Relaxed crystal structures

RbKO2 (P-62m), relaxed in HSE06:
{"group": "P-62m", "cell": {"a": 7.17, "c": 5.307}, "sites": [["Rb", "3f", 0.3717, 0, 0], ["K", "3g", 0.702, 0, 0.5], ["O", "2e", 0, 0, 0.1405], ["O", "4h", "1/3", "2/3", 0.3595]]}

RbSbO2 (C2/c), relaxed in HSE06:
{"group": "C2/c", "cell": {"a": 8.05, "b": 9.365, "c": 5.579, "beta": 123.88}, "sites": [["Rb", "4e", 0, 0.6427, 0.25], ["Sb", "4e", 0, 0.085, 0.25], ["O", "8f", 0.8247, 0.9555, 0.2883]]}

RbAcO2 (R-3m), relaxed in HSE06:
{"group": "R-3m", "cell": {"a": 3.865, "c": 19.805}, "sites": [["Rb", "3a", 0, 0, 0], ["Ac", "3b", 0, 0, 0.5], ["O", "6c", 0, 0, 0.2285]]}

KAcO2 (R-3m), relaxed in HSE06:
{"group": "R-3m", "cell": {"a": 3.846, "c": 18.888}, "sites": [["K", "3a", 0, 0, 0], ["Ac", "3b", 0, 0, 0.5], ["O", "6c", 0, 0, 0.2318]]}

Rb2ThO3 (C2/m), relaxed in HSE06:
{"group": "C2/m", "cell": {"a": 6.517, "b": 11.253, "c": 6.999, "beta": 108.57}, "sites": [["Th", "4g", 0, 0.1671, 0], ["Rb", "2b", 0, 0.5, 0], ["Rb", "2c", 0, 0, 0.5], ["Rb", "4h", 0, 0.6572, 0.5], ["O", "4i", 0.1682, 0, 0.1862], ["O", "8j", 0.264, 0.3011, 0.1883]]}

Rb2HgO2 (I4/mmm), relaxed in HSE06:
{"group": "I4/mmm", "cell": {"a": 4.177, "c": 14.305}, "sites": [["Hg", "2a", 0, 0, 0], ["Rb", "4e", 0, 0, 0.3321], ["O", "4e", 0, 0, 0.1369]]}

RbAcO2 (P63/mmc), relaxed in HSE06:
{"group": "P6_3/mmc", "cell": {"a": 3.856, "c": 13.279}, "sites": [["Ac", "2a", 0, 0, 0], ["Rb", "2d", "1/3", "2/3", 0.75], ["O", "4f", "1/3", "2/3", 0.0926]]}

Rb2BaO2 (P-3m1), relaxed in HSE06:
{"group": "P-3m1", "cell": {"a": 4.03, "c": 9.785}, "sites": [["Ba", "1a", 0, 0, 0], ["Rb", "2d", "1/3", "2/3", 0.703], ["O", "2d", "1/3", "2/3", 0.1575]]}
